Relaxed structures: R-3c NdAlO3(10-14) on R3c BiAlO3(11-20)

1 cell of NdAlO3(10-14) on 1 of BiAlO3(11-20), with [1-210] along [1-10-1]; the film is strained by +1.8% and +0.9% in the plane and −0.7% along its normal. The learned potential PET-MAD placed the film on the substrate, for up to three pairs of terminations. DFT then relaxed up to 6 Å on each side of the interface, with the rest of the substrate held and the rest of the film rigid, and the same atoms of each slab alone.

The interface (28 Al, 14 Bi, 14 Nd and 84 O atoms), relaxed in r2SCAN+rVV10:
140
Lattice="5.3878 0 0 0.0728 7.5934 0 0 0 50.4" pbc="T T F"
O 2.088 2.393 6.749
O 1.519 5.845 6.93
Bi 0.89 3.89 7.539
O 3.318 0.109 7.604
Bi 0.171 0.002 7.987
Al 3.016 1.836 8.135
Al 2.897 6.042 8.185
O 2.832 4.226 8.451
O 4.528 1.928 9.129
O 4.516 6.167 9.252
O 1.822 1.906 9.503
O 1.698 6.447 9.458
O 0.555 4.067 10.447
Al 0.255 2.152 10.619
Al 0.34 5.932 10.703
Bi 2.764 3.925 10.751
Bi 2.682 0.223 10.888
O 0.401 0.295 11.054
O 1.914 5.855 11.942
O 4.4 2.397 11.995
O 1.726 2.326 12.094
O 4.619 5.865 12.221
O 3.153 0.262 13.196
Bi 0.063 0.044 13.41
Al 3.023 2.116 13.41
Bi 0.099 3.841 13.41
Al 3.06 5.913 13.41
O 3.189 4.058 13.624
O 4.582 2.068 14.598
O 1.712 6.168 14.683
O 4.406 6.168 14.812
O 1.888 2.068 14.897
O 0.495 4.058 15.872
Bi 2.757 0.044 16.085
Al 0.329 2.116 16.085
Bi 2.793 3.841 16.085
Al 0.366 5.913 16.085
O 0.459 0.262 16.299
O 1.925 5.865 17.274
O 4.37 2.372 17.359
O 1.676 2.372 17.488
O 4.619 5.865 17.573
O 3.153 0.262 18.547
Bi 0.063 0.044 18.761
Al 3.023 2.116 18.761
Bi 0.099 3.841 18.761
Al 3.06 5.913 18.761
O 3.189 4.058 18.975
O 4.59 2.067 19.947
O 1.714 6.186 20.031
O 4.408 6.176 20.171
O 1.896 2.063 20.254
O 0.497 4.06 21.217
Bi 2.751 0.038 21.443
Al 0.328 2.115 21.443
Bi 2.799 3.829 21.436
Al 0.369 5.911 21.44
O 0.475 0.261 21.673
O 1.945 5.848 22.601
O 4.367 2.375 22.709
O 1.677 2.394 22.842
O 4.641 5.865 22.957
O 3.082 0.257 23.954
Al 3.005 2.126 24.126
Bi 0.107 3.823 24.124
Al 3.025 5.914 24.123
Bi 0.167 7.59 24.143
O 3.234 4.064 24.351
O 4.545 2.014 25.296
O 1.604 6.025 25.317
O 1.875 2.145 25.625
O 4.298 6.192 25.574
O 0.169 4.056 26.7
Nd 2.929 0.237 26.791
Al 0.325 2.129 26.774
Nd 3.011 3.992 26.79
Al 0.372 5.952 26.775
O 0.468 0.262 26.938
O 4.161 2.089 27.908
O 1.871 5.78 27.922
O 4.556 6.02 28.249
O 1.497 2.345 28.25
Nd 0.287 0.25 29.404
O 2.796 0.265 29.356
Al 3.003 2.175 29.406
Nd 0.298 4.068 29.405
Al 3.033 5.947 29.401
O 3.211 4.065 29.465
O 4.531 2.047 30.534
O 1.497 5.864 30.535
O 1.842 2.275 30.894
O 4.198 6.103 30.887
O 0.438 0.286 32.022
Nd 2.967 0.287 32.03
Al 0.304 2.184 32.028
O 0.171 4.081 32.032
Nd 3.028 4.082 32.025
Al 0.34 5.98 32.027
O 4.163 2.127 33.161
O 1.867 5.934 33.161
O 1.47 2.259 33.513
O 4.563 6.066 33.512
Nd 0.298 0.314 34.643
Al 2.998 2.212 34.646
Nd 0.31 4.112 34.648
O 3.168 4.112 34.641
Al 3.034 6.01 34.646
O 2.829 0.313 34.651
O 4.525 2.167 35.779
O 1.505 5.953 35.779
O 1.833 2.298 36.13
O 4.201 6.084 36.131
O 0.438 0.344 37.259
Nd 2.968 0.344 37.267
Al 0.304 2.242 37.264
O 0.171 4.138 37.269
Nd 3.029 4.14 37.261
Al 0.341 6.038 37.264
O 4.178 2.166 38.413
O 1.854 5.973 38.413
O 1.493 2.305 38.771
O 4.543 6.111 38.772
O 2.908 0.348 39.947
Nd 0.295 0.357 39.918
Al 2.989 2.247 39.933
O 3.093 4.147 39.934
Nd 0.317 4.154 39.925
Al 3.046 6.044 39.934
O 4.501 2.217 40.993
O 1.533 6.004 40.995
O 1.77 2.285 41.532
O 4.266 6.079 41.539
Al 0.094 2.251 42.51
Al 0.555 6.049 42.512
O 0.325 0.359 42.611
O 0.289 4.153 42.626
Nd 2.974 0.363 42.664
Nd 3.026 4.158 42.662
O 4.012 2.241 43.594
O 2.02 6.038 43.598

The strained slab of R-3c NdAlO3(10-14) alone (14 Al, 14 Nd and 42 O atoms), relaxed in r2SCAN+rVV10:
70
Lattice="5.3878 0 0 0.0728 7.5934 0 0 0 32" pbc="T T F"
O 2.016 2.156 7.147
O 4.059 5.949 7.146
O 0.38 0.227 8.125
Nd 2.976 0.221 8.084
O 0.267 4.022 8.144
Nd 3.061 4.017 8.081
Al 0.541 2.137 8.198
Al 0.145 5.933 8.198
O 4.205 2.068 9.127
O 1.866 5.872 9.124
O 1.468 2.188 9.743
O 4.605 5.999 9.742
O 2.881 0.239 10.731
Al 3.029 2.139 10.745
O 3.155 4.037 10.712
Al 3.045 5.936 10.746
Nd 0.328 0.235 10.75
Nd 0.321 4.031 10.759
O 4.57 2.066 11.85
O 1.502 5.85 11.849
O 1.899 2.241 12.283
O 4.178 6.022 12.284
O 0.46 0.256 13.376
Nd 2.989 0.257 13.384
Al 0.325 2.154 13.381
O 0.193 4.051 13.386
Nd 3.05 4.052 13.378
Al 0.362 5.95 13.381
O 4.185 2.097 14.515
O 1.889 5.904 14.515
O 1.492 2.229 14.867
O 4.585 6.036 14.866
Nd 0.32 0.284 15.997
O 2.851 0.283 16.004
Al 3.02 2.182 15.999
Nd 0.332 4.082 16.002
O 3.19 4.081 15.994
Al 3.056 5.979 15.999
O 4.547 2.136 17.133
O 1.527 5.922 17.133
O 1.855 2.268 17.484
O 4.223 6.054 17.485
O 0.46 0.314 18.613
Nd 2.99 0.314 18.62
Al 0.326 2.211 18.618
O 0.193 4.108 18.623
Nd 3.05 4.109 18.615
Al 0.363 6.008 18.618
O 4.2 2.135 19.766
O 1.875 5.943 19.766
O 1.515 2.275 20.125
O 4.565 6.081 20.125
Nd 0.317 0.327 21.272
O 2.93 0.318 21.3
Al 3.011 2.217 21.286
Nd 0.338 4.124 21.278
O 3.114 4.117 21.287
Al 3.068 6.014 21.287
O 4.523 2.187 22.347
O 1.555 5.974 22.349
O 1.792 2.255 22.885
O 4.288 6.049 22.892
Al 0.116 2.221 23.864
Al 0.577 6.019 23.865
O 0.347 0.329 23.964
Nd 2.996 0.333 24.018
O 0.311 4.123 23.98
Nd 3.047 4.128 24.015
O 4.034 2.211 24.948
O 2.042 6.008 24.952

The interface (28 Al, 14 Bi, 14 Nd and 84 O atoms), relaxed in r2SCAN+rVV10:
140
Lattice="5.3878 0 0 0.0728 7.5934 0 0 0 50.4" pbc="T T F"
O 4.513 5.861 6.835
O 1.227 2.212 6.99
Bi 5.332 0.047 7.737
O 3.182 0.384 7.707
Al 2.711 2.104 8.029
Bi 0.197 3.829 7.955
O 3.005 3.985 8.05
Al 3.206 5.832 8.076
O 4.566 2.132 9.07
O 1.723 6.189 9.115
O 4.385 6.183 9.433
O 1.884 2.035 9.616
O 0.515 4.073 10.383
Bi 2.764 0.033 10.629
Al 0.294 2.102 10.62
Al 0.363 5.932 10.631
Bi 2.787 3.825 10.7
O 0.445 0.254 10.879
O 1.926 5.852 11.81
O 4.35 2.374 11.899
O 1.647 2.416 12.097
O 4.619 5.865 12.135
O 3.153 0.262 13.11
Bi 0.063 0.044 13.324
Al 3.023 2.116 13.324
Bi 0.099 3.841 13.324
Al 3.06 5.913 13.324
O 3.189 4.058 13.538
O 4.582 2.068 14.513
O 1.712 6.168 14.597
O 4.406 6.168 14.727
O 1.888 2.068 14.811
O 0.495 4.058 15.786
Bi 2.757 0.044 16
Al 0.329 2.116 16
Bi 2.793 3.841 16
Al 0.366 5.913 16
O 0.459 0.262 16.214
O 1.925 5.865 17.188
O 4.37 2.372 17.273
O 1.676 2.372 17.402
O 4.619 5.865 17.487
O 3.153 0.262 18.461
Bi 0.063 0.044 18.675
Al 3.023 2.116 18.675
Bi 0.099 3.841 18.675
Al 3.06 5.913 18.675
O 3.189 4.058 18.889
O 4.59 2.067 19.861
O 1.714 6.186 19.945
O 4.409 6.176 20.086
O 1.896 2.063 20.169
O 0.497 4.06 21.132
Bi 2.751 0.039 21.357
Al 0.328 2.115 21.357
Bi 2.799 3.829 21.351
Al 0.369 5.911 21.355
O 0.475 0.261 21.588
O 1.945 5.848 22.515
O 4.367 2.375 22.623
O 1.677 2.395 22.756
O 4.641 5.865 22.871
O 3.083 0.257 23.868
Al 3.005 2.126 24.04
Bi 0.107 3.823 24.039
Al 3.025 5.914 24.037
Bi 0.167 7.59 24.057
O 3.234 4.064 24.266
O 4.544 2.014 25.211
O 1.604 6.025 25.231
O 1.875 2.145 25.539
O 4.299 6.192 25.489
O 0.169 4.056 26.614
Nd 2.928 0.237 26.705
Al 0.324 2.129 26.688
Nd 3.01 3.992 26.704
Al 0.371 5.952 26.689
O 0.468 0.262 26.852
O 4.16 2.089 27.823
O 1.87 5.779 27.837
O 1.497 2.345 28.164
O 4.555 6.02 28.163
Nd 0.286 0.25 29.318
O 2.795 0.265 29.27
Al 3.003 2.175 29.321
Nd 0.297 4.068 29.319
Al 3.032 5.947 29.315
O 3.211 4.065 29.38
O 4.53 2.047 30.448
O 1.497 5.864 30.449
O 1.842 2.275 30.809
O 4.198 6.103 30.801
O 0.437 0.286 31.937
Nd 2.967 0.286 31.945
Al 0.303 2.184 31.942
O 0.17 4.081 31.947
Nd 3.027 4.082 31.939
Al 0.34 5.98 31.942
O 4.162 2.127 33.076
O 1.867 5.934 33.075
O 1.47 2.259 33.428
O 4.563 6.066 33.427
Nd 0.297 0.314 34.558
O 2.828 0.313 34.565
Al 2.997 2.212 34.56
Nd 0.309 4.112 34.563
O 3.168 4.111 34.555
Al 3.034 6.009 34.56
O 4.524 2.166 35.694
O 1.505 5.952 35.694
O 1.833 2.298 36.045
O 4.2 6.084 36.046
O 0.438 0.344 37.174
Nd 2.967 0.344 37.181
Al 0.304 2.241 37.179
O 0.171 4.138 37.184
Nd 3.028 4.139 37.176
Al 0.34 6.038 37.179
O 4.177 2.165 38.327
O 1.853 5.973 38.327
O 1.493 2.305 38.686
O 4.542 6.111 38.686
Nd 0.294 0.357 39.833
Al 2.989 2.247 39.847
O 3.092 4.146 39.848
Nd 0.316 4.154 39.839
Al 3.045 6.044 39.848
O 2.908 0.348 39.861
O 4.501 2.217 40.908
O 1.532 6.004 40.91
O 1.77 2.285 41.446
O 4.266 6.079 41.453
Al 0.093 2.251 42.425
Al 0.555 6.049 42.426
O 0.325 0.359 42.525
O 0.289 4.153 42.541
Nd 2.973 0.363 42.579
Nd 3.025 4.158 42.576
O 4.011 2.24 43.508
O 2.02 6.038 43.513

The interface (28 Al, 14 Bi, 14 Nd and 84 O atoms), relaxed in r2SCAN+rVV10:
140
Lattice="5.3878 0 0 0.0728 7.5934 0 0 0 50.4" pbc="T T F"
O 4.176 2.322 6.752
O 4.414 5.783 6.915
Bi 5.238 3.905 7.649
Bi 5.234 0.099 7.826
O 3.051 0.223 7.815
Al 3.12 2.039 8.214
Al 3.126 5.962 8.254
O 3.176 4.07 8.359
O 4.565 1.868 9.293
O 1.669 6.189 9.272
O 1.837 2.037 9.469
O 4.433 6.305 9.479
O 0.485 4.061 10.48
Al 0.309 2.127 10.689
Al 0.368 5.93 10.694
Bi 2.72 0.138 10.783
Bi 2.724 3.9 10.779
O 0.496 0.266 11.027
O 1.932 5.84 11.901
O 4.388 2.368 12.013
O 1.702 2.361 12.099
O 4.619 5.865 12.209
O 3.153 0.262 13.183
Bi 0.063 0.044 13.397
Al 3.023 2.116 13.397
Bi 0.099 3.841 13.397
Al 3.06 5.913 13.397
O 3.189 4.058 13.611
O 4.582 2.068 14.586
O 1.712 6.168 14.67
O 4.406 6.168 14.8
O 1.888 2.068 14.884
O 0.495 4.058 15.859
Bi 2.757 0.044 16.073
Al 0.329 2.116 16.073
Bi 2.793 3.841 16.073
Al 0.366 5.913 16.073
O 0.459 0.262 16.287
O 4.37 2.372 17.346
O 1.925 5.865 17.261
O 1.676 2.372 17.475
O 4.619 5.865 17.56
O 3.153 0.262 18.535
Bi 0.063 0.044 18.748
Al 3.023 2.116 18.748
Bi 0.099 3.841 18.748
Al 3.06 5.913 18.748
O 3.189 4.058 18.962
O 4.578 2.074 19.96
O 1.732 6.165 20.039
O 4.424 6.173 20.139
O 1.886 2.065 20.215
O 0.513 4.062 21.206
Bi 2.739 0.047 21.436
Al 0.35 2.123 21.432
Bi 2.781 3.863 21.407
Al 0.359 5.916 21.434
O 0.487 0.263 21.641
O 1.92 5.825 22.633
O 4.48 2.308 22.82
O 1.754 2.404 22.755
O 4.619 5.874 22.903
O 3.073 0.257 23.91
Bi 5.377 0.125 24.097
Al 2.969 2.145 24.122
Bi 0.125 3.88 24.148
Al 3.042 5.907 24.122
O 3.276 4.051 24.35
O 1.669 2.171 25.434
O 4.424 6.246 25.432
O 4.334 1.906 25.472
O 1.789 5.948 25.517
O 0.073 4.035 26.637
Nd 2.914 0.245 26.774
Al 0.315 2.108 26.766
Nd 2.955 4.053 26.795
Al 0.316 5.948 26.769
O 0.499 0.234 26.966
O 1.713 2.385 28.002
O 4.217 5.999 27.97
O 4.401 2.049 28.177
O 1.54 5.672 28.191
O 2.714 0.22 29.327
Nd 0.23 0.235 29.41
Al 2.933 2.134 29.405
Nd 0.256 4.012 29.395
Al 3.004 5.903 29.406
O 3.201 4.014 29.498
O 1.431 2.211 30.565
O 4.499 6.071 30.564
O 4.129 1.942 30.862
O 1.803 5.805 30.869
O 0.387 0.201 32.035
Nd 2.917 0.2 32.027
Al 0.254 2.098 32.03
O 0.12 3.995 32.025
Nd 2.978 3.995 32.033
Al 0.29 5.895 32.03
O 1.783 2.155 33.164
O 4.151 5.941 33.164
O 4.475 2.023 33.516
O 1.455 5.809 33.515
O 2.777 0.17 34.643
Al 2.947 2.069 34.648
Nd 0.26 3.968 34.646
Al 2.984 5.865 34.649
Nd 0.248 0.169 34.651
O 3.117 3.969 34.653
O 1.42 2.115 35.782
O 4.513 5.922 35.782
O 4.112 1.984 36.133
O 1.817 5.791 36.134
O 0.386 0.143 37.272
Nd 2.917 0.142 37.264
Al 0.254 2.04 37.267
O 0.119 3.938 37.262
Nd 2.978 3.937 37.269
Al 0.29 5.837 37.267
O 1.768 2.116 38.415
O 4.165 5.902 38.416
O 4.452 1.976 38.774
O 1.476 5.764 38.774
Nd 0.241 0.128 39.927
O 2.853 0.135 39.936
Al 2.956 2.035 39.935
Nd 0.263 3.924 39.921
O 3.037 3.933 39.949
Al 2.973 5.831 39.936
O 1.444 2.065 40.996
O 4.485 5.871 40.998
O 4.175 1.996 41.534
O 1.752 5.796 41.541
Al 0.464 2.031 42.513
Al 0.075 5.826 42.514
O 0.268 0.128 42.629
O 0.232 3.922 42.613
Nd 2.92 0.124 42.665
Nd 2.971 3.918 42.667
O 1.934 2.041 43.597
O 3.998 5.837 43.601
